Relaxed point defects in Ag2CuAsO4 (P1)

Each is one defect in a periodic cell, named by the atoms that it adds and removes. Nearby atoms may have rearranged, and its site needn't be the most stable one. Unless it was free, the lattice is the bulk crystal's, which may come from another functional.

O in place of one As atom (Ag16As7Cu8O33, charge -1, atomic moments summing to 3.9 μB), loosely relaxed in r2SCAN:
64
Lattice="-0.7887 -10.0851 0.082 5.8938 0.6728 -8.5889 4.4969 4.4225 8.504" pbc="T T T"
As 5.424 -1.685 -6.577
As 5.122 -6.73 -6.368
O 4.565 -2.926 -5.797
O 4.144 -7.978 -5.743
O 6.128 -0.71 -5.347
O 5.788 -5.764 -5.113
Cu 4.786 0.812 -4.43
Cu 4.501 -4.155 -4.333
O 3.392 -5.324 -3.325
O 3.891 -0.315 -3.162
O 6.641 1.479 -3.185
O 6.282 -3.496 -3.122
As 2.098 -4.594 -2.439
As 2.692 0.483 -2.184
As 7.619 0.481 -2.178
Ag 4.189 -7.262 -2.113
As 7.24 -4.452 -2.079
Ag 4.62 -2.292 -1.91
O 1.16 -5.842 -1.845
O 1.741 -0.75 -1.502
O 6.644 -0.698 -1.403
O 6.233 -5.603 -1.326
O 2.816 -3.622 -1.236
O 2.685 -8.621 -0.968
O 8.38 1.503 -1.022
O 8.069 -3.482 -0.942
Ag 4.34 -5.202 -0.09
Cu 1.724 -2.057 -0.096
Cu 7.01 2.982 -0.148
Ag 0.052 -5.333 0.048
Cu 6.822 -2.045 0.024
Ag 4.959 -0.063 0.095
Ag -0.649 -9.914 0.243
O 2.668 -5.962 0.848
O 3.629 -1.899 0.771
O 5.929 1.95 0.874
O 8.875 3.669 0.961
O 0.752 -3.165 1.119
O 8.657 -1.299 1.128
O 0.468 -8.082 1.274
Cu 2.856 -7.703 1.328
O 5.943 -3.28 1.277
Ag 7.186 0.362 1.692
O 3.69 0.628 1.844
As 4.592 -2.506 2.024
Ag 6.172 -5.471 2.215
Ag 1.58 -5.112 2.536
Ag 1.917 -0.263 2.463
O 3.723 -3.698 2.882
O 5.221 -1.361 3.144
O 4.346 2.553 3.229
Cu 4.791 0.591 3.357
O 5.301 3.544 3.604
Ag 7.274 2.403 4.019
Ag 6.781 -2.856 4.133
Ag 1.903 -2.796 4.278
Cu 3.586 -4.914 4.395
Ag 2.325 2.112 4.359
O 5.698 0.904 5.055
O 5.386 -4.274 5.368
O 2.856 -0.966 5.412
O 2.528 -5.993 5.612
Ag 3.817 -2.866 6.48
Ag 4.209 2.091 6.634

O in place of one As atom (Ag16As7Cu8O33, charge -2, atomic moments summing to 1 μB), relaxed in r2SCAN:
64
Lattice="-0.7887 -10.0851 0.082 5.8938 0.6728 -8.5889 4.4969 4.4225 8.504" pbc="T T T"
As 5.462 -1.742 -6.613
As 5.113 -6.796 -6.459
O 4.179 -8.126 -5.941
O 4.732 -3.115 -5.947
O 6.077 -0.802 -5.311
O 5.713 -5.921 -5.121
Cu 4.749 0.789 -4.549
Cu 4.428 -4.194 -4.437
Ag 7.769 -2.103 -4.17
O 3.391 -5.326 -3.352
O 3.888 -0.328 -3.262
O 6.677 1.462 -3.205
O 6.166 -3.539 -3.082
As 2.119 -4.577 -2.445
As 2.724 0.506 -2.28
Ag 4.249 -7.254 -2.221
As 7.651 0.495 -2.17
As 7.16 -4.479 -2.063
O 1.172 -5.83 -1.882
Ag 4.643 -2.186 -1.77
O 1.777 -0.71 -1.567
O 6.675 -0.656 -1.369
O 6.181 -5.648 -1.28
O 2.851 -3.616 -1.254
O 2.738 -8.602 -1.077
O 8.422 1.558 -1.055
O 8.007 -3.515 -0.939
Cu 1.763 -1.995 -0.16
Cu 7.153 2.913 -0.119
Ag 4.252 -5.379 -0.023
Cu 6.768 -2.002 0.049
Ag 0.221 -5.354 0.144
Ag -0.666 -9.965 0.167
Ag 4.956 0.196 0.183
O 3.663 -1.812 0.759
O 2.466 -5.903 0.932
O 8.66 -1.359 1.046
O 8.906 3.644 0.97
O 0.464 -8.061 1.115
O 0.84 -3.099 1.063
O 6.278 1.963 1.126
O 5.938 -3.244 1.316
Cu 2.494 -7.623 1.53
Ag 7.145 0.129 1.884
As 4.571 -2.465 2.026
O 3.531 0.706 2.018
Ag 6.126 -5.455 2.22
Ag 1.851 -0.348 2.542
Ag 1.503 -5.028 2.73
O 3.704 -3.64 2.896
O 5.211 -1.326 3.156
O 4.438 2.599 3.172
Cu 4.747 0.61 3.424
O 4.566 -6.457 3.689
Ag 7.303 2.353 3.847
Ag 6.826 -2.84 4.048
Ag 2.367 2.093 4.284
Cu 3.536 -4.849 4.432
O 5.733 0.937 5.054
O 5.399 -4.227 5.318
O 2.907 -0.967 5.458
O 2.451 -5.987 5.595
Ag 3.842 -2.897 6.592
Ag 4.246 2.146 6.568

Ag in place of one O atom (Ag17As8Cu8O31, charge +1), loosely relaxed in r2SCAN:
64
Lattice="-0.7887 -10.0851 0.082 5.8938 0.6728 -8.5889 4.4969 4.4225 8.504" pbc="T T T"
Ag 5.5 -4.529 -8.457
Ag 4.971 -9.403 -8.308
As 5.072 -6.912 -6.477
As 5.332 -1.815 -6.496
O 4.484 -3.168 -5.919
O 4.053 -8.066 -5.694
O 5.711 -5.864 -5.24
O 5.977 -0.88 -5.217
Cu 4.476 -4.32 -4.382
Ag 7.728 -2.151 -4.276
Cu 4.806 0.813 -4.312
Ag 8.044 2.837 -4.308
Ag 2.951 -2.188 -4.221
O 6.25 -3.661 -3.204
O 3.429 -5.328 -3.138
O 6.563 1.408 -3.122
O 3.893 -0.303 -3.039
As 2.171 -4.469 -2.327
As 7.301 -4.6 -2.246
As 2.588 0.411 -2.178
As 7.654 0.461 -2.214
Ag 4.24 -7.262 -1.9
Ag 4.757 -2.32 -1.936
O 6.435 -5.914 -1.594
O 1.247 -5.731 -1.566
O 6.823 -0.877 -1.574
O 1.626 -0.839 -1.561
O 2.882 -3.541 -1.071
O 8.024 -3.64 -1.026
O 8.439 1.387 -1.013
O 3.326 1.327 -0.909
Ag 4.723 -4.851 -0.182
Cu 7.081 3.02 -0.169
Cu 2.305 -6.117 -0.1
Cu 6.749 -2.056 -0.062
Cu 1.631 -2.011 -0.061
Ag 5.057 -0.023 -0.026
Ag 1.075 -8.251 0.701
O 8.803 3.57 1.046
O 5.724 -3.142 1.145
O 8.513 -1.501 1.07
O 3.46 -1.427 1.077
O 6.146 1.916 1.074
O 0.731 -3.168 1.164
O 3.29 -6.241 1.41
As 4.485 -2.359 2.076
As 5.028 2.666 2.143
Ag 6.97 -0.134 2.208
Ag 6.536 -5.057 2.357
Ag 1.81 -0.295 2.406
Ag 1.436 -5.106 2.486
O 3.964 1.436 2.633
O 3.594 -3.62 2.776
O 5.23 -1.36 3.246
O 5.787 3.569 3.36
Cu 3.879 0.191 4.087
Cu 3.586 -4.849 4.219
Ag 6.815 -2.79 4.283
O 5.667 0.865 5.166
O 2.966 -0.919 5.343
O 2.635 -6.016 5.387
O 5.349 -4.234 5.426
Ag 4.112 2.122 6.529
Ag 3.774 -2.884 6.569

Ag in place of one O atom (Ag17As8Cu8O31, charge -1), loosely relaxed in r2SCAN:
64
Lattice="-0.7887 -10.0851 0.082 5.8938 0.6728 -8.5889 4.4969 4.4225 8.504" pbc="T T T"
Ag 5.9 0.662 -8.452
Ag 5.598 -4.388 -8.293
As 5.326 -1.695 -6.538
As 4.956 -6.911 -6.39
O 4.127 -8.318 -5.925
O 4.635 -3.13 -5.905
Ag 7.004 -4.569 -5.355
O 6.128 -0.833 -5.303
O 5.392 -6.088 -4.963
Cu 4.807 0.755 -4.378
Cu 4.368 -4.175 -4.293
Ag 2.364 -7.185 -4.17
O 6.719 1.363 -3.315
O 6.23 -3.674 -3.092
O 3.812 -0.33 -3.129
O 3.461 -5.296 -3.017
As 7.76 0.432 -2.331
As 7.321 -4.592 -2.164
As 2.556 0.435 -2.191
As 2.21 -4.586 -2.061
Ag 4.347 -7.376 -2.016
Ag 4.707 -2.263 -1.977
O 6.887 -0.902 -1.75
O 6.431 -5.936 -1.571
O 1.288 -5.879 -1.465
O 1.702 -0.784 -1.369
O 8.451 1.347 -1.071
O 2.556 -8.599 -1.016
O 8.022 -3.633 -0.937
O 2.966 -3.667 -0.825
Cu 6.771 -1.948 -0.178
Ag 5.152 0.149 -0.249
Cu 7.136 2.95 -0.191
Ag 4.939 -4.825 -0.139
Cu 1.344 -7.109 0.039
Cu 2.123 -1.939 0.446
O 0.472 -2.872 0.759
O 3.248 -6.487 0.902
O 3.789 -1.181 1.01
O 5.885 -2.966 1.121
O 8.55 -1.49 1.075
O 6.214 1.89 1.097
O 8.662 3.687 1.179
O 0.452 -8.177 1.361
Ag 2.876 -4.233 1.643
As 4.931 2.687 1.937
As 4.58 -2.315 2.138
Ag 7.039 -0.002 2.208
Ag 6.409 -4.911 2.38
Ag 1.995 -0.096 2.403
O 3.999 1.478 2.668
O 4.857 -6.431 3.249
O 5.457 -1.241 3.216
Ag 2.154 -2.802 3.997
Cu 3.716 -4.877 4.065
Cu 4.103 0.191 4.113
Ag 2.359 2.225 4.33
Ag 7.184 2.241 4.266
O 5.286 -4.295 5.339
O 3.106 -0.968 5.295
O 2.682 -5.99 5.507
O 5.732 0.837 5.468
Ag 3.773 -2.919 6.607
Ag 4.189 2.19 6.656

Cu in place of one O atom (Ag16As8Cu9O31, charge +1), loosely relaxed in r2SCAN:
64
Lattice="-0.7887 -10.0851 0.082 5.8938 0.6728 -8.5889 4.4969 4.4225 8.504" pbc="T T T"
As 5.166 -6.909 -6.546
As 5.349 -1.777 -6.495
O 4.472 -3.099 -5.889
O 4.172 -8.092 -5.757
O 5.769 -5.856 -5.295
O 6.032 -0.833 -5.242
Cu 4.491 -4.299 -4.403
Cu 4.838 0.851 -4.314
Ag 8.059 2.839 -4.324
Ag 2.965 -2.12 -4.174
Ag 7.716 -2.149 -4.247
O 3.461 -5.341 -3.165
O 6.223 -3.659 -3.179
O 6.59 1.427 -3.11
O 3.938 -0.166 -2.936
As 2.2 -4.501 -2.337
As 7.282 -4.594 -2.224
As 7.656 0.465 -2.187
As 2.531 0.428 -2.142
Ag 4.273 -7.252 -1.923
Ag 4.74 -2.283 -1.914
O 1.634 -0.924 -1.657
O 6.428 -5.905 -1.554
O 1.271 -5.779 -1.612
O 6.786 -0.835 -1.522
O 2.9 -3.576 -1.075
O 8.005 -3.624 -1.011
O 8.451 1.399 -0.999
O 3.078 1.295 -0.74
Cu 2.266 -6.278 -0.135
Ag 4.674 -4.904 -0.128
Cu 1.628 -2.022 -0.098
Cu 7.083 3.007 -0.139
Cu 6.74 -2.047 -0.027
Ag 5.009 0.014 -0.01
Ag -0.348 -5.178 0.117
Ag 9.49 -4.969 0.152
Cu 0.948 -8.284 0.605
O 8.561 -1.507 1.034
O 8.816 3.602 1.044
O 0.723 -3.156 1.149
O 5.705 -3.161 1.144
O 3.448 -1.439 1.069
O 6.152 1.894 1.099
O 3.239 -6.323 1.397
As 4.468 -2.371 2.073
Ag 7 -0.184 2.199
As 5.013 2.635 2.156
Ag 1.824 -0.172 2.317
Ag 6.556 -5.056 2.375
Ag 1.462 -5.068 2.465
O 3.984 1.388 2.665
O 3.572 -3.635 2.765
O 5.222 -1.384 3.245
O 5.765 3.574 3.354
Cu 3.879 0.16 4.122
Cu 3.569 -4.852 4.222
Ag 6.851 -2.797 4.234
O 5.704 0.837 5.151
O 2.616 -6.005 5.405
O 5.337 -4.215 5.428
O 2.957 -0.942 5.378
Ag 4.112 2.094 6.477
Ag 3.777 -2.893 6.631

Cu in place of one O atom (Ag16As8Cu9O31, charge -1), loosely relaxed in r2SCAN:
64
Lattice="-0.7887 -10.0851 0.082 5.8938 0.6728 -8.5889 4.4969 4.4225 8.504" pbc="T T T"
Ag 5.897 0.655 -8.502
Ag 5.506 -4.36 -8.438
As 5.403 -1.768 -6.465
As 5.007 -6.867 -6.43
O 4.173 -8.278 -5.985
O 4.524 -3.09 -5.837
O 6.177 -0.844 -5.254
O 5.488 -6.025 -5.034
Cu 4.814 0.795 -4.467
Cu 4.36 -4.233 -4.329
Ag 2.775 -2.163 -4.179
O 6.684 1.43 -3.331
O 3.426 -5.351 -3.094
O 6.249 -3.694 -3.125
O 3.929 -0.24 -3.135
As 7.685 0.479 -2.329
As 2.194 -4.584 -2.152
As 2.691 0.526 -2.192
As 7.295 -4.588 -2.127
Ag 4.358 -7.309 -2.039
Ag 4.74 -2.254 -2.017
O 6.781 -0.826 -1.732
O 1.301 -5.855 -1.473
O 6.347 -5.859 -1.474
O 1.777 -0.728 -1.509
O 8.355 1.406 -1.06
O 2.649 -8.538 -0.957
O 2.948 -3.601 -0.974
O 8.02 -3.597 -0.937
Ag 4.779 -4.807 -0.153
Cu 6.812 -1.908 -0.179
Ag 5.124 0.129 -0.115
Cu 7.099 3.02 -0.1
Cu 1.349 -7.042 0.028
Cu 1.8 -1.993 -0.003
O 3.628 -1.276 0.9
O 0.688 -3.147 1.081
O 5.915 -2.966 1.07
O 8.55 -1.44 1.085
O 8.831 3.614 1.12
O 3.189 -6.281 1.221
O 6.155 1.941 1.152
O 0.483 -8.149 1.311
As 4.443 -2.443 1.909
Cu 3.304 -4.408 2.046
As 4.933 2.726 2.08
Ag 6.45 -4.976 2.227
Ag 1.986 -0.176 2.255
Ag 6.886 -0.126 2.268
O 3.971 1.474 2.681
Ag 1.26 -5.214 3.197
O 5.155 -1.453 3.165
O 5.699 3.641 3.312
Ag 2.242 -2.811 4.038
Ag 6.851 -2.747 4.141
Cu 4.008 0.141 4.081
Ag 2.356 2.231 4.341
Cu 3.754 -4.902 4.364
O 3.049 -0.939 5.344
O 5.69 0.784 5.346
O 5.4 -4.207 5.361
O 2.66 -6.088 5.632
Ag 3.78 -2.9 6.598
Ag 4.222 2.099 6.708

Cu in place of one As atom (Ag16As7Cu9O32, charge -4), loosely relaxed in r2SCAN:
64
Lattice="-0.7887 -10.0851 0.082 5.8938 0.6728 -8.5889 4.4969 4.4225 8.504" pbc="T T T"
As 4.84 -6.805 -6.53
As 5.494 -1.737 -6.468
O 4.01 -8.17 -5.943
O 4.717 -3.056 -5.746
O 6.225 -0.714 -5.301
O 5.569 -5.972 -5.232
Cu 4.93 0.873 -4.39
Cu 4.376 -4.24 -4.304
Ag 2.393 -7.257 -4.214
O 6.74 1.549 -3.284
O 6.236 -3.661 -3.19
O 3.453 -5.407 -3.1
O 3.982 -0.175 -3.083
As 7.69 0.524 -2.309
As 2.187 -4.67 -2.16
As 7.271 -4.561 -2.173
As 2.673 0.495 -2.171
Ag 4.591 -2.259 -2.085
Ag 4.333 -7.392 -1.765
O 6.734 -0.752 -1.716
O 1.805 -0.876 -1.643
O 1.307 -5.925 -1.427
O 6.418 -5.836 -1.45
O 8.486 1.408 -1.08
O 2.96 -3.646 -1.03
O 8.005 -3.535 -1.02
O 2.512 -8.662 -0.811
Cu 6.607 -1.921 -0.222
Cu 1.752 -2.053 -0.116
Cu 7.138 2.95 -0.06
Ag 4.568 -5.172 0.104
Ag -0.312 -5.058 0.137
Ag 5.073 0.324 0.215
Cu 1.597 -7.073 0.557
O 0.074 -8.171 0.945
O 3.58 -1.512 0.913
O 5.794 -3.166 0.999
O 8.965 3.58 1.015
O 8.351 -1.331 1.074
O 3.094 -6.267 1.238
O 0.844 -3.149 1.177
O 6.333 1.953 1.246
As 4.57 -2.415 1.961
Ag 1.919 -0.082 2.116
Ag 6.507 -5.204 2.328
Ag 6.876 0.104 2.339
O 3.92 0.992 2.336
Ag 1.549 -5.188 2.476
Cu 4.821 2.632 2.48
O 3.628 -3.607 2.718
O 5.329 -1.497 3.191
O 4.996 -6.196 3.518
Cu 3.868 0.102 3.949
Ag 1.683 -7.766 3.985
Cu 3.66 -4.898 4.203
Ag 7.116 2.247 4.177
Ag 1.929 -2.876 4.321
O 3.023 -0.932 5.337
O 5.683 0.68 5.321
O 2.643 -5.957 5.489
O 5.361 -4.169 5.485
Ag 4.203 2.129 6.422
Ag 3.806 -2.839 6.644
Ag 4.49 4.344 8.427

Cu in place of one As atom (Ag16As7Cu9O32, charge -3, atomic moments summing to 1 μB), loosely relaxed in r2SCAN:
64
Lattice="-0.7887 -10.0851 0.082 5.8938 0.6728 -8.5889 4.4969 4.4225 8.504" pbc="T T T"
As 4.852 -6.78 -6.529
As 5.466 -1.743 -6.468
O 4.028 -8.136 -5.916
O 4.636 -3.03 -5.747
O 5.602 -5.927 -5.254
O 6.203 -0.729 -5.298
Cu 4.922 0.877 -4.384
Cu 4.394 -4.226 -4.29
Ag 2.364 -7.254 -4.195
O 6.726 1.523 -3.278
O 6.254 -3.665 -3.211
O 3.447 -5.39 -3.105
O 3.965 -0.193 -3.091
As 7.681 0.512 -2.294
As 2.183 -4.642 -2.17
As 7.285 -4.579 -2.205
As 2.68 0.492 -2.154
Ag 4.625 -2.26 -2.052
Ag 4.316 -7.379 -1.846
O 6.732 -0.763 -1.688
O 1.811 -0.86 -1.588
O 6.415 -5.84 -1.473
O 1.296 -5.888 -1.442
O 8.455 1.42 -1.066
O 2.969 -3.639 -1.027
O 8.017 -3.563 -1.044
O 2.553 -8.642 -0.824
Cu 6.626 -1.94 -0.195
Cu 1.741 -2.071 -0.091
Cu 7.147 2.921 -0.104
Ag 4.6 -5.147 0.022
Ag -0.311 -5.088 0.107
Ag 5.032 0.241 0.232
Cu 1.659 -7.169 0.652
O 0.07 -8.158 0.932
O 5.786 -3.167 1.03
O 3.552 -1.52 0.957
O 8.946 3.584 1.011
O 8.347 -1.317 1.078
O 3.147 -6.254 1.179
O 0.812 -3.175 1.186
O 6.295 1.924 1.166
As 4.559 -2.419 1.99
Ag 1.916 -0.105 2.159
Ag 6.537 -5.154 2.332
Cu 4.875 2.67 2.347
Ag 1.567 -5.178 2.429
Ag 6.873 0.113 2.353
O 3.879 1.059 2.4
O 3.621 -3.62 2.737
O 5.3 -1.481 3.215
O 5.019 -6.204 3.464
Ag 1.635 -7.804 3.991
Cu 3.888 0.115 3.994
Cu 3.679 -4.919 4.194
Ag 7.162 2.298 4.2
Ag 1.928 -2.871 4.322
O 5.703 0.735 5.308
O 2.63 -6.004 5.442
O 3.028 -0.936 5.369
O 5.352 -4.196 5.496
Ag 4.202 2.118 6.468
Ag 3.816 -2.842 6.643
Ag 4.485 4.342 8.448

As in place of one O atom (Ag16As9Cu8O31, charge +1), loosely relaxed in r2SCAN:
64
Lattice="-0.7887 -10.0851 0.082 5.8938 0.6728 -8.5889 4.4969 4.4225 8.504" pbc="T T T"
Ag 5.489 -4.357 -8.462
As 5.362 -1.689 -6.581
As 4.924 -6.88 -6.408
O 4.714 -3.124 -5.92
O 4.02 -8.172 -5.79
O 6.161 -0.799 -5.356
O 5.56 -5.96 -5.111
Cu 4.428 -4.21 -4.336
Cu 4.737 0.751 -4.34
O 6.297 -3.609 -3.265
O 6.631 1.401 -3.346
O 3.431 -5.335 -3.133
O 3.729 -0.348 -3.118
As 7.662 0.476 -2.351
As 7.246 -4.557 -2.213
As 2.242 -4.545 -2.153
Ag 4.721 -2.28 -2.109
As 2.502 0.379 -2.119
Ag 4.272 -7.35 -2.03
O 6.748 -0.842 -1.77
O 6.244 -5.754 -1.516
O 1.344 -5.796 -1.426
O 1.706 -0.843 -1.226
O 8.331 1.416 -1.096
O 2.504 -8.604 -0.993
O 7.993 -3.569 -1.037
O 3.069 -3.549 -1.037
Ag 5.167 0.239 -0.315
Cu 6.826 -1.901 -0.214
Cu 7.079 3.038 -0.19
Cu 1.295 -7.101 0.027
Ag 4.676 -4.932 0.001
Ag 9.519 -4.993 0.068
Cu 2.262 -2.13 0.478
O 0.527 -2.924 0.752
O 3.855 -1.121 0.94
O 3.021 -6.572 1.082
O 8.531 -1.432 1.063
O 6.16 1.947 1.092
O 8.709 3.696 1.117
O 6.048 -2.884 1.171
O 0.333 -8.237 1.273
As 4.769 -2.116 2.048
As 4.855 2.632 1.994
As 3.238 -3.92 2.076
Ag 7.071 0.082 2.194
Ag 6.402 -4.969 2.312
Ag 1.977 -0.079 2.347
Ag 1.217 -5.282 2.657
O 4.012 1.355 2.714
O 4.769 -6.455 3.302
O 5.457 -1.204 3.314
Cu 3.604 -4.999 4.122
Ag 1.978 -2.875 4.097
Cu 4.034 0.168 4.209
Ag 7.206 2.228 4.194
Ag 2.297 2.198 4.28
Ag 6.719 -2.866 4.424
O 3.008 -0.994 5.331
O 5.708 0.84 5.39
O 2.565 -6.063 5.485
O 5.15 -4.398 5.45
Ag 3.792 -2.84 6.659
Ag 4.203 2.155 6.652

As in place of one O atom (Ag16As9Cu8O31, charge -1), loosely relaxed in r2SCAN:
64
Lattice="-0.7887 -10.0851 0.082 5.8938 0.6728 -8.5889 4.4969 4.4225 8.504" pbc="T T T"
Ag 5.466 -4.442 -8.424
As 5.38 -1.811 -6.499
As 4.825 -6.731 -6.374
O 4.474 -3.13 -5.946
O 3.77 -7.831 -5.569
O 5.553 -5.739 -5.155
O 5.989 -0.884 -5.203
Cu 4.422 -4.185 -4.36
Cu 4.833 0.893 -4.369
Ag 2.826 -2.126 -4.288
O 6.278 -3.622 -3.305
O 6.722 1.398 -3.298
O 3.919 -0.315 -3.204
O 3.512 -5.256 -3.08
As 7.239 -4.6 -2.297
As 7.701 0.454 -2.272
As 2.272 -4.455 -2.189
As 2.695 0.394 -2.214
Ag 4.324 -7.307 -2.076
Ag 4.738 -2.268 -2.033
O 6.352 -5.929 -1.716
O 1.308 -5.707 -1.569
O 1.888 -0.955 -1.591
O 6.744 -0.785 -1.611
O 3.521 1.388 -1.088
O 8.443 1.419 -1.073
O 7.844 -3.665 -1.012
O 3.025 -3.554 -0.954
Cu 7.116 3.023 -0.273
Cu 1.638 -6.846 -0.09
Ag 4.73 -4.938 -0.097
Cu 1.687 -2.07 -0.055
Cu 6.668 -1.986 -0.136
Ag 10.293 5.04 -0.03
Ag 4.984 0.022 0.079
O 6.227 1.955 1.015
O 8.89 3.543 0.968
As 0.671 -8.463 1.127
O 3.28 -6.348 1.117
O 5.738 -3.103 1.119
O 3.462 -1.449 1.125
O 8.296 -1.331 1.149
O 0.791 -3.194 1.212
As 5.059 2.741 2.014
As 4.501 -2.389 2.086
Ag 6.644 -5.042 2.194
Ag 6.829 0.017 2.341
Ag 1.518 -5.307 2.414
Ag 1.896 -0.326 2.558
O 3.629 -3.681 2.752
O 4.253 1.447 2.754
O 5.022 -6.345 3.263
O 5.206 -1.407 3.294
Ag 1.435 -7.903 4.076
Cu 3.602 -4.922 4.194
Cu 4.008 0.181 4.21
Ag 1.953 -2.823 4.325
Ag 6.668 -2.723 4.536
O 5.771 0.895 5.294
O 2.632 -6.02 5.411
O 3.056 -1.005 5.414
O 5.301 -4.323 5.476
Ag 4.18 2.167 6.549
Ag 3.893 -3.056 6.974

As in place of one Ag atom (Ag15As9Cu8O32, charge +2), loosely relaxed in r2SCAN:
64
Lattice="-0.7887 -10.0851 0.082 5.8938 0.6728 -8.5889 4.4969 4.4225 8.504" pbc="T T T"
As 5.195 -6.793 -6.528
As 5.351 -1.652 -6.473
O 4.552 -3.019 -5.841
O 4.371 -7.815 -5.486
O 6.323 -5.829 -5.531
O 6.088 -0.678 -5.279
Cu 4.412 -4.108 -4.301
Ag 7.704 -2.086 -4.29
Cu 4.886 0.835 -4.33
Ag 8.148 2.736 -4.142
O 6.248 -3.628 -3.247
O 3.851 -0.305 -3.221
O 3.517 -5.307 -3.138
O 6.658 1.373 -3.09
As 2.586 0.447 -2.314
As 2.253 -4.59 -2.188
As 7.253 -4.58 -2.25
As 7.704 0.433 -2.123
Ag 4.282 -7.287 -1.976
Ag 4.687 -2.264 -1.984
O 1.343 -5.895 -1.585
O 6.4 -5.911 -1.618
O 1.73 -0.852 -1.642
O 6.781 -0.853 -1.502
O 2.535 -8.642 -1.047
O 7.962 -3.615 -1.028
O 2.968 -3.652 -0.944
O 8.485 1.362 -0.92
Cu 1.302 -7.19 -0.198
Cu 7.067 3.064 -0.157
Ag 4.679 -4.94 -0.075
Cu 1.733 -1.961 -0.091
Ag 4.988 0.031 -0.096
Ag 10.318 5.038 -0.134
Cu 6.75 -2.041 -0.031
Ag -0.119 -4.947 0.269
O 0.371 -8.342 1.04
O 3.537 -1.414 1.023
O 5.982 1.984 0.981
O 0.724 -2.986 1.142
O 8.644 -1.367 1.104
O 8.779 3.689 1.071
O 5.793 -3.145 1.186
O 2.839 -6.494 1.364
As 4.522 -2.351 2.053
As 4.866 2.617 2.113
Ag 6.976 -0.053 2.236
As 1.663 -5.347 2.262
Ag 1.979 -0.15 2.318
Ag 6.568 -5.023 2.375
O 3.566 -3.617 2.693
O 4.019 1.318 2.765
O 4.826 -6.416 3.29
O 5.241 -1.385 3.265
Cu 3.508 -4.89 4.131
Cu 3.99 0.084 4.241
Ag 6.844 -2.788 4.268
Ag 7.172 2.256 4.251
O 5.257 -4.295 5.259
O 5.728 0.789 5.343
O 2.606 -6.002 5.389
O 3 -1.001 5.464
Ag 3.736 -2.954 6.544
Ag 4.17 2.118 6.606

As in place of one Ag atom (Ag15As9Cu8O32, charge +1, atomic moments summing to 0.9 μB), loosely relaxed in r2SCAN:
64
Lattice="-0.7887 -10.0851 0.082 5.8938 0.6728 -8.5889 4.4969 4.4225 8.504" pbc="T T T"
As 5.165 -6.809 -6.547
As 5.36 -1.627 -6.464
O 4.563 -3 -5.842
O 6.306 -5.858 -5.565
O 4.364 -7.827 -5.486
O 6.093 -0.675 -5.247
Cu 4.431 -4.103 -4.323
Ag 7.718 -2.117 -4.314
Cu 4.888 0.849 -4.318
Ag 8.156 2.761 -4.114
O 3.542 -5.292 -3.155
O 6.248 -3.641 -3.231
O 3.874 -0.315 -3.222
O 6.653 1.387 -3.083
As 2.615 0.441 -2.309
As 2.266 -4.598 -2.204
As 7.257 -4.581 -2.227
As 7.692 0.432 -2.127
Ag 4.272 -7.279 -1.963
Ag 4.683 -2.275 -1.982
O 1.766 -0.867 -1.654
O 1.39 -5.937 -1.642
O 6.373 -5.89 -1.586
O 6.773 -0.868 -1.531
O 2.562 -8.66 -1.034
O 2.966 -3.657 -0.955
O 7.957 -3.607 -1.008
O 8.436 1.359 -0.902
Cu 1.276 -7.197 -0.212
Ag 10.314 5.023 -0.156
Cu 1.727 -1.95 -0.096
Ag 5.01 0.038 -0.096
Cu 7.062 3.065 -0.141
Ag 4.649 -4.951 -0.032
Cu 6.733 -2.037 -0.047
Ag -0.15 -4.958 0.173
O 0.339 -8.361 1.022
O 3.554 -1.393 1.016
O 6.006 1.966 1.011
O 0.719 -2.933 1.145
O 8.596 -1.39 1.111
O 8.76 3.716 1.111
O 5.79 -3.14 1.181
O 2.867 -6.53 1.326
As 4.533 -2.326 2.056
As 4.867 2.609 2.116
As 1.631 -5.347 2.197
Ag 6.992 -0.028 2.227
Ag 1.971 -0.149 2.331
Ag 6.549 -5.005 2.414
O 3.586 -3.572 2.716
O 3.998 1.323 2.761
O 4.812 -6.426 3.308
O 5.272 -1.352 3.25
Cu 3.508 -4.902 4.136
Cu 3.979 0.089 4.241
Ag 7.181 2.256 4.249
Ag 6.842 -2.774 4.271
O 5.287 -4.301 5.275
O 5.734 0.786 5.339
O 2.617 -6.014 5.447
O 3.004 -0.992 5.474
Ag 3.741 -2.966 6.529
Ag 4.176 2.088 6.628

As in place of one Cu atom (Ag16As9Cu7O32, charge +2), loosely relaxed in r2SCAN:
64
Lattice="-0.7887 -10.0851 0.082 5.8938 0.6728 -8.5889 4.4969 4.4225 8.504" pbc="T T T"
As 5.09 -6.75 -6.498
As 5.449 -1.737 -6.47
O 4.203 -8.034 -5.825
O 4.576 -3.033 -5.803
O 5.826 -5.779 -5.295
O 6.169 -0.749 -5.276
Cu 4.815 0.828 -4.465
Ag 2.42 -7.172 -4.312
Cu 4.552 -4.273 -4.334
Ag 2.795 -2.286 -4.321
Ag 8.062 2.845 -4.245
O 3.776 -0.318 -3.35
O 6.446 -3.753 -3.253
O 6.554 1.404 -3.239
O 3.544 -5.366 -3.126
As 2.594 0.348 -2.307
As 2.299 -4.588 -2.209
As 7.551 0.452 -2.24
As 7.335 -4.658 -2.119
Ag 4.752 -2.356 -2.096
Ag 4.28 -7.309 -1.925
O 1.377 -5.86 -1.559
O 1.722 -0.912 -1.622
O 6.623 -0.847 -1.645
O 6.376 -5.901 -1.489
O 2.471 -8.63 -1.132
O 3.037 -3.602 -1.017
O 8.059 -3.641 -0.96
O 8.222 1.38 -0.974
Cu 1.325 -7.05 -0.084
Cu 1.781 -2.067 -0.079
Cu 6.73 -1.981 -0.123
Ag 5.003 0.185 -0.064
Cu 7.067 3.023 -0.058
Ag -0.37 -4.953 0.039
Ag 4.593 -4.997 0.019
Ag 0.081 -0.034 0.081
O 8.558 -1.397 1.01
O 3.557 -1.338 1.03
O 8.917 3.589 1.017
O 5.79 -3.092 1.108
O 0.435 -8.188 1.156
O 3.068 -6.43 1.18
O 0.806 -3.144 1.173
O 6.176 2.032 1.323
As 4.573 -2.276 2.023
Ag 6.681 -4.996 2.09
As 4.81 2.692 2.107
Ag 7.018 -0.069 2.213
Ag 1.545 -5.033 2.342
Ag 1.964 -0.082 2.316
O 3.683 -3.559 2.763
O 3.96 1.441 2.835
O 5.295 -1.338 3.253
O 4.684 -6.333 3.485
As 3.646 -5.02 4.281
Ag 1.875 -2.818 4.322
Cu 3.976 0.136 4.27
O 5.093 -4.439 5.264
O 5.78 0.779 5.296
O 2.935 -0.97 5.444
O 2.763 -6.191 5.651
Ag 4.18 1.874 6.706
Ag 3.705 -2.787 6.784
